Relaxed structures: monolayer SnO on Rh(100)

The learned potential PET-MAD placed the sheet on the contact. DFT then relaxed the sheet and the contact's outer planes.

The sheet on a slab of the contact (O2Rh10Sn2), relaxed in r2SCAN+rVV10:
14
Lattice="3.7549 0 0 0 3.7549 0 0 0 26.0039" pbc="T T F"
Rh 0 0 7.011
Rh 1.877 1.877 7.011
Rh 1.877 0 8.851
Rh 0 1.877 8.851
Rh 0 0 10.765
Rh 1.877 1.877 10.765
Rh 1.877 0 12.697
Rh 0 1.877 12.697
Rh 1.877 1.877 14.558
Rh 3.754 3.754 14.56
Sn 1.877 3.754 16.619
O 1.877 1.876 17.812
O 0 3.754 17.812
Sn 0 1.876 18.98

The sheet on a slab of the contact (O2Rh12Sn2), relaxed in r2SCAN+rVV10:
16
Lattice="3.7549 0 0 0 3.7549 0 0 0 27.9208" pbc="T T F"
Rh 1.877 0 7.025
Rh 0 1.877 7.025
Rh 0 0 8.859
Rh 1.877 1.877 8.859
Rh 1.877 0 10.769
Rh 0 1.877 10.769
Rh 0 0 12.689
Rh 1.877 1.877 12.689
Rh 1.877 0 14.602
Rh 0 1.877 14.602
Rh 1.877 1.877 16.462
Rh 3.754 3.754 16.46
Sn 3.754 1.877 18.524
O 1.876 1.876 19.717
O 3.754 3.754 19.716
Sn 1.876 3.754 20.885
